Relaxed surfaces of YFeB2O6 (R-3)

Miller indices refer to the conventional cell with roughly a = 4.8 Å, c = 15.7 Å. A slab's termination, or an adsorbate's site, needn't be the most stable one. Unless it was free, the lattice is the bulk crystal's, which may come from another functional.

A (10-14) slab with OH added as an adsorbate (12 B, 6 Fe, 1 H, 37 O and 6 Y atoms, net moment 1 μB), relaxed in r2SCAN with the first 34 atoms held:
62
Lattice="8.9838 0 0 3.8635 8.1132 0 0 0 22.8324" pbc="T T F"
O 2.299 0.84 6.58
O 8.723 4.896 6.58
O 7.405 0.245 6.665
O 4.845 4.302 6.665
B 2.875 1.89 7.2
O 6.57 2.692 7.224
O 2.231 3.142 7.215
B 9.298 5.947 7.2
O 4.01 6.749 7.224
O 8.655 7.198 7.215
Y 8.884 2.836 7.297
Y 6.324 6.893 7.297
B 5.912 3.892 7.405
B 12.335 7.949 7.405
Fe 5.782 0.826 7.477
Fe 3.222 4.883 7.477
O 4.043 1.745 7.965
O 10.467 5.801 7.965
O 8.979 0.747 8.331
O 6.419 4.803 8.33
O 6.295 0.472 9.332
O 3.735 4.529 9.332
O 8.768 3.578 9.39
O 6.207 7.635 9.39
B 6.788 1.475 10.147
O 1.568 2.161 10.118
B 4.228 5.532 10.147
O 7.991 6.217 10.118
Fe 0.62 0.378 10.166
Y 3.831 2.407 10.166
O 6.095 2.653 10.215
Fe 7.043 4.435 10.166
Y 10.255 6.463 10.166
O 3.535 6.709 10.215
B 9.855 3.332 10.189
B 7.3 7.397 10.175
O 5.321 5.277 10.924
O 3.952 0.298 10.95
O 7.865 1.251 10.969
O 10.332 4.325 11.034
O 7.668 4.191 12.007
O 5.151 8.062 11.969
O 3.619 3.182 12.413
O 9.922 7.137 12.359
Fe 8.306 8.059 12.824
Fe 10.797 3.882 12.883
B 8.198 5.09 12.921
O 5.379 1.601 12.959
Y 7.684 2.12 13.043
Y 5.128 5.973 13.041
B 4.795 2.885 13.097
O 7.533 6.313 13.097
B 1.587 0.685 13.182
O 1.016 2.043 13.214
O 2.805 5.854 13.155
B 11.077 7.051 13.184
O 3.071 0.723 13.466
O 5.545 3.809 13.726
O 9.229 4.633 13.677
O 7.601 0.054 13.841
O 4.993 7.901 14.316
H 4.005 8.004 14.389

A (10-14) slab with OH added as an adsorbate (12 B, 6 Fe, 1 H, 37 O and 6 Y atoms, net moment 1 μB), relaxed in r2SCAN with the first 34 atoms held:
62
Lattice="8.9838 0 0 3.8635 8.1132 0 0 0 22.8324" pbc="T T F"
O 2.299 0.84 6.58
O 8.723 4.896 6.58
O 7.405 0.245 6.665
O 4.845 4.302 6.665
B 2.875 1.89 7.2
O 6.57 2.692 7.224
O 2.231 3.142 7.215
B 9.298 5.947 7.2
O 4.01 6.749 7.224
O 8.655 7.198 7.215
Y 8.884 2.836 7.297
Y 6.324 6.893 7.297
B 5.912 3.892 7.405
B 12.335 7.949 7.405
Fe 5.782 0.826 7.477
Fe 3.222 4.883 7.477
O 4.043 1.745 7.965
O 10.467 5.801 7.965
O 8.979 0.747 8.331
O 6.419 4.803 8.33
O 6.295 0.472 9.332
O 3.735 4.529 9.332
O 8.768 3.578 9.39
O 6.207 7.635 9.39
B 6.788 1.475 10.147
O 1.568 2.161 10.118
B 4.228 5.532 10.147
O 7.991 6.217 10.118
Fe 0.62 0.378 10.166
Y 3.831 2.407 10.166
O 6.095 2.653 10.215
Fe 7.043 4.435 10.166
Y 10.255 6.463 10.166
O 3.535 6.709 10.215
B 9.857 3.338 10.184
B 7.292 7.386 10.182
O 5.329 5.278 10.914
O 3.915 0.29 10.978
O 7.873 1.246 10.958
O 10.362 4.335 11.004
O 7.738 4.148 11.971
O 5.119 8.081 12.054
O 3.659 3.146 12.416
O 9.905 7.119 12.371
Fe 8.291 7.989 12.837
B 1.762 0.924 12.889
Fe 10.859 4.009 12.863
B 8.23 5.051 12.889
O 5.356 1.488 12.969
O 7.558 6.275 13.033
O 1.103 2.114 13.126
Y 7.693 2.077 13.063
B 4.835 2.805 13.072
O 2.776 5.805 13.081
B 11.112 7.042 13.15
Y 5.144 5.923 13.212
O 2.983 0.653 13.525
O 5.68 3.67 13.649
O 7.72 0.025 13.736
O 9.252 4.631 13.677
O 5.202 6.585 15.105
H 5.257 6.983 15.969

A (10-14) slab with OH added as an adsorbate (12 B, 6 Fe, 1 H, 37 O and 6 Y atoms, net moment 1 μB), relaxed in r2SCAN with the first 34 atoms held:
62
Lattice="8.9838 0 0 3.8635 8.1132 0 0 0 22.8324" pbc="T T F"
O 2.299 0.84 6.58
O 8.723 4.896 6.58
O 7.405 0.245 6.665
O 4.845 4.302 6.665
B 2.875 1.89 7.2
O 6.57 2.692 7.224
O 2.231 3.142 7.215
B 9.298 5.947 7.2
O 4.01 6.749 7.224
O 8.655 7.198 7.215
Y 8.884 2.836 7.297
Y 6.324 6.893 7.297
B 5.912 3.892 7.405
B 12.335 7.949 7.405
Fe 5.782 0.826 7.477
Fe 3.222 4.883 7.477
O 4.043 1.745 7.965
O 10.467 5.801 7.965
O 8.979 0.747 8.331
O 6.419 4.803 8.33
O 6.295 0.472 9.332
O 3.735 4.529 9.332
O 8.768 3.578 9.39
O 6.207 7.635 9.39
B 6.788 1.475 10.147
O 1.568 2.161 10.118
B 4.228 5.532 10.147
O 7.991 6.217 10.118
Fe 0.62 0.378 10.166
Y 3.831 2.407 10.166
O 6.095 2.653 10.215
Fe 7.043 4.435 10.166
Y 10.255 6.463 10.166
O 3.535 6.709 10.215
B 9.845 3.331 10.232
B 7.292 7.392 10.183
O 7.877 1.239 10.937
O 5.324 5.289 10.933
O 3.9 0.293 10.995
O 10.314 4.315 11.097
O 7.668 4.11 12.014
O 5.099 8.083 11.995
O 3.554 3.163 12.32
O 9.989 7.218 12.33
Fe 8.236 8.079 12.848
B 1.659 0.944 12.893
B 8.185 5.058 12.877
Y 7.653 2.003 13.011
O 9.912 2.102 13.003
Fe 1.907 4.003 12.987
O 2.87 5.856 12.984
Y 5.143 6.032 13.017
O 5.315 1.705 13.062
B 4.718 2.97 13.11
O 7.487 6.226 13.112
B 11.165 7.066 13.088
O 9.313 4.743 13.587
O 2.754 0.65 13.659
O 5.359 3.976 13.719
O 11.686 8.102 13.777
O 2.439 3.616 14.631
H 2.48 2.643 14.694

A (10-14) slab with OH added as an adsorbate (12 B, 6 Fe, 1 H, 37 O and 6 Y atoms, net moment 1 μB), relaxed in r2SCAN with the first 34 atoms held:
62
Lattice="8.9838 0 0 3.8635 8.1132 0 0 0 22.8324" pbc="T T F"
O 2.299 0.84 6.58
O 8.723 4.896 6.58
O 7.405 0.245 6.665
O 4.845 4.302 6.665
B 2.875 1.89 7.2
O 6.57 2.692 7.224
O 2.231 3.142 7.215
B 9.298 5.947 7.2
O 4.01 6.749 7.224
O 8.655 7.198 7.215
Y 8.884 2.836 7.297
Y 6.324 6.893 7.297
B 5.912 3.892 7.405
B 12.335 7.949 7.405
Fe 5.782 0.826 7.477
Fe 3.222 4.883 7.477
O 4.043 1.745 7.965
O 10.467 5.801 7.965
O 8.979 0.747 8.331
O 6.419 4.803 8.33
O 6.295 0.472 9.332
O 3.735 4.529 9.332
O 8.768 3.578 9.39
O 6.207 7.635 9.39
B 6.788 1.475 10.147
O 1.568 2.161 10.118
B 4.228 5.532 10.147
O 7.991 6.217 10.118
Fe 0.62 0.378 10.166
Y 3.831 2.407 10.166
O 6.095 2.653 10.215
Fe 7.043 4.435 10.166
Y 10.255 6.463 10.166
O 3.535 6.709 10.215
B 9.848 3.334 10.193
B 7.302 7.403 10.208
O 7.905 1.252 10.92
O 3.93 0.29 11.019
O 10.306 4.333 11.035
O 5.289 5.289 10.966
O 1.362 0.011 12.008
O 7.59 4.059 12.004
O 9.986 7.31 12.241
O 3.586 3.093 12.348
B 1.871 0.926 12.902
Fe 10.79 3.958 12.89
B 8.073 4.975 12.917
Fe 8.41 7.969 12.942
Y 7.792 1.92 13.033
Y 4.834 6.076 12.999
O 7.487 6.236 13.032
O 5.428 1.702 13.12
B 4.749 2.954 13.126
O 1.152 2.073 13.177
O 11.578 5.679 13.247
B 10.911 7.003 13.475
O 3.024 0.604 13.603
O 11.925 7.974 13.624
O 5.273 4.031 13.745
O 9.09 4.515 13.712
O 9.859 7.068 14.524
H 9.474 6.178 14.62

A (10-14) slab (12 B, 6 Fe, 36 O and 6 Y atoms), relaxed in r2SCAN with the first 34 atoms held:
60
Lattice="8.9838 0 0 3.8635 8.1132 0 0 0 22.8324" pbc="T T F"
O 2.299 0.84 6.58
O 8.723 4.896 6.58
O 7.405 0.245 6.665
O 4.845 4.302 6.665
B 2.875 1.89 7.2
O 6.57 2.692 7.224
O 2.231 3.142 7.215
B 9.298 5.947 7.2
O 4.01 6.749 7.224
O 8.655 7.198 7.215
Y 8.884 2.836 7.297
Y 6.324 6.893 7.297
B 5.912 3.892 7.405
B 12.335 7.949 7.405
Fe 5.782 0.826 7.477
Fe 3.222 4.883 7.477
O 4.043 1.745 7.965
O 10.467 5.801 7.965
O 8.979 0.747 8.331
O 6.419 4.803 8.33
O 6.295 0.472 9.332
O 3.735 4.529 9.332
O 8.768 3.578 9.39
O 6.207 7.635 9.39
B 6.788 1.475 10.147
O 1.568 2.161 10.118
B 4.228 5.532 10.147
O 7.991 6.217 10.118
Fe 0.62 0.378 10.166
Y 3.831 2.407 10.166
O 6.095 2.653 10.215
Fe 7.043 4.435 10.166
Y 10.255 6.463 10.166
O 3.535 6.709 10.215
B 9.858 3.338 10.186
B 7.298 7.394 10.185
O 7.879 1.235 10.942
O 5.319 5.292 10.942
O 3.926 0.285 11.001
O 10.35 4.341 11.001
O 1.241 0.01 12.004
O 7.666 4.067 12.003
O 3.617 3.068 12.366
O 10.04 7.123 12.366
B 1.749 0.923 12.928
Fe 10.862 3.987 12.856
B 8.173 4.98 12.928
Fe 8.301 8.042 12.855
Y 7.758 1.976 13.034
Y 5.199 6.032 13.034
O 5.43 1.67 13.113
O 1.088 2.122 13.109
B 4.786 2.922 13.13
O 2.87 5.728 13.116
O 7.512 6.179 13.109
B 11.209 6.98 13.132
O 2.817 0.515 13.668
O 9.241 4.572 13.668
O 5.361 3.971 13.752
O 11.781 8.03 13.754

A (10-14) slab (12 B, 6 Fe, 36 O and 6 Y atoms), relaxed in HSE06+D4 with the first 34 atoms held:
60
Lattice="8.9838 0 0 3.8635 8.1132 0 0 0 22.8324" pbc="T T F"
O 2.299 0.84 6.58
O 8.723 4.896 6.58
O 7.405 0.245 6.665
O 4.845 4.302 6.665
B 2.875 1.89 7.2
O 6.57 2.692 7.224
O 2.231 3.142 7.215
B 9.298 5.947 7.2
O 4.01 6.749 7.224
O 8.655 7.198 7.215
Y 8.884 2.836 7.297
Y 6.324 6.893 7.297
B 5.912 3.892 7.405
B 12.335 7.949 7.405
Fe 5.782 0.826 7.477
Fe 3.222 4.883 7.477
O 4.043 1.745 7.965
O 10.467 5.801 7.965
O 8.979 0.747 8.331
O 6.419 4.803 8.33
O 6.295 0.472 9.332
O 3.735 4.529 9.332
O 8.768 3.578 9.39
O 6.207 7.635 9.39
B 6.788 1.475 10.147
O 1.568 2.161 10.118
B 4.228 5.532 10.147
O 7.991 6.217 10.118
Fe 0.62 0.378 10.166
Y 3.831 2.407 10.166
O 6.095 2.653 10.215
Fe 7.043 4.435 10.166
Y 10.255 6.463 10.166
O 3.535 6.709 10.215
B 9.859 3.337 10.176
B 7.299 7.393 10.176
O 7.883 1.238 10.929
O 5.323 5.295 10.929
O 3.928 0.288 10.98
O 10.351 4.344 10.98
O 1.235 0.017 12.005
O 7.659 4.074 12.005
O 3.605 3.086 12.339
O 10.029 7.142 12.339
Fe 10.853 4.001 12.827
Fe 8.293 8.057 12.827
B 1.748 0.943 12.909
B 8.171 5 12.91
Y 7.752 1.97 13.001
Y 5.192 6.026 13.001
O 5.42 1.693 13.076
O 1.078 2.139 13.082
B 4.77 2.937 13.105
O 2.86 5.75 13.075
O 7.501 6.196 13.082
B 11.194 6.994 13.104
O 2.828 0.561 13.636
O 9.252 4.618 13.636
O 5.325 3.986 13.735
O 11.749 8.043 13.735

A (10-14) slab with OH added as an adsorbate (12 B, 6 Fe, 1 H, 37 O and 6 Y atoms, net moment 1 μB), relaxed in HSE06+D4 with the first 34 atoms held:
62
Lattice="8.9838 0 0 3.8635 8.1132 0 0 0 22.8324" pbc="T T F"
O 2.299 0.84 6.58
O 8.723 4.896 6.58
O 7.405 0.245 6.665
O 4.845 4.302 6.665
B 2.875 1.89 7.2
O 6.57 2.692 7.224
O 2.231 3.142 7.215
B 9.298 5.947 7.2
O 4.01 6.749 7.224
O 8.655 7.198 7.215
Y 8.884 2.836 7.297
Y 6.324 6.893 7.297
B 5.912 3.892 7.405
B 12.335 7.949 7.405
Fe 5.782 0.826 7.477
Fe 3.222 4.883 7.477
O 4.043 1.745 7.965
O 10.467 5.801 7.965
O 8.979 0.747 8.331
O 6.419 4.803 8.33
O 6.295 0.472 9.332
O 3.735 4.529 9.332
O 8.768 3.578 9.39
O 6.207 7.635 9.39
B 6.788 1.475 10.147
O 1.568 2.161 10.118
B 4.228 5.532 10.147
O 7.991 6.217 10.118
Fe 0.62 0.378 10.166
Y 3.831 2.407 10.166
O 6.095 2.653 10.215
Fe 7.043 4.435 10.166
Y 10.255 6.463 10.166
O 3.535 6.709 10.215
B 9.857 3.33 10.179
B 7.299 7.394 10.167
O 3.951 0.298 10.936
O 5.323 5.28 10.916
O 7.869 1.252 10.956
O 10.333 4.328 11.011
O 7.663 4.185 12.007
O 5.149 8.067 11.955
O 9.912 7.16 12.333
O 3.598 3.177 12.377
Fe 10.789 3.89 12.849
Fe 8.293 8.072 12.793
O 5.367 1.622 12.94
B 8.198 5.098 12.902
Y 7.682 2.104 13.007
Y 5.125 5.993 13.016
B 4.772 2.9 13.071
O 2.794 5.864 13.106
O 7.532 6.321 13.068
B 11.07 7.057 13.15
B 1.579 0.696 13.155
O 1.014 2.052 13.184
O 3.076 0.723 13.447
O 9.242 4.663 13.647
O 5.489 3.84 13.701
O 7.599 0.054 13.807
O 4.994 7.921 14.289
H 4.013 8.019 14.365
